Relaxed crystal structures

WRuB4 (P-6m2), relaxed in r2SCAN:
{"group": "P-6m2", "cell": {"a": 2.916, "c": 7.485}, "sites": [["W", "1a", 0, 0, 0], ["Ru", "1d", "1/3", "2/3", 0.5], ["B", "2g", 0, 0, 0.2996], ["B", "2h", "1/3", "2/3", 0.2086]]}

Ru3Al2B2 (Cmmm), relaxed in r2SCAN:
{"group": "Cmmm", "cell": {"a": 3.023, "b": 17.647, "c": 2.919}, "sites": [["Ru", "2d", 0, 0, 0.5], ["Ru", "4j", 0, 0.1748, 0.5], ["Al", "4i", 0, 0.4211, 0], ["B", "4i", 0, 0.2778, 0]]}

RuB (Cmcm), relaxed in r2SCAN:
{"group": "Cmcm", "cell": {"a": 2.838, "b": 7.732, "c": 3.522}, "sites": [["Ru", "4c", 0, 0.1365, 0.25], ["B", "4c", 0, 0.4217, 0.25]]}

Ti6RuB2 (Cmmm), relaxed in r2SCAN:
{"group": "Cmmm", "cell": {"a": 3.046, "b": 25.593, "c": 3.155}, "sites": [["Ru", "2a", 0, 0, 0], ["Ti", "4j", 0, 0.4412, 0.5], ["Ti", "4i", 0, 0.1292, 0], ["Ti", "4j", 0, 0.2987, 0.5], ["B", "4i", 0, 0.2316, 0]]}

Ti4RuB2 (Cmmm), relaxed in r2SCAN:
{"group": "Cmmm", "cell": {"a": 3.064, "b": 18.039, "c": 3.192}, "sites": [["Ru", "2a", 0, 0, 0], ["Ti", "4j", 0, 0.418, 0.5], ["Ti", "4i", 0, 0.1816, 0], ["B", "4j", 0, 0.2766, 0.5]]}

Ti6WB2 (Cmmm), relaxed in r2SCAN:
{"group": "Cmmm", "cell": {"a": 3.087, "b": 25.485, "c": 3.232}, "sites": [["W", "2a", 0, 0, 0], ["Ti", "4j", 0, 0.4407, 0.5], ["Ti", "4i", 0, 0.1305, 0], ["Ti", "4j", 0, 0.2986, 0.5], ["B", "4i", 0, 0.2313, 0]]}

Ti7Ru2B2 (Cmmm), relaxed in r2SCAN:
{"group": "Cmmm", "cell": {"a": 3.065, "b": 31.375, "c": 3.147}, "sites": [["Ti", "2a", 0, 0, 0], ["Ti", "4j", 0, 0.4417, 0.5], ["Ru", "4i", 0, 0.1059, 0], ["Ti", "4j", 0, 0.3465, 0.5], ["Ti", "4i", 0, 0.2102, 0], ["B", "4j", 0, 0.2652, 0.5]]}
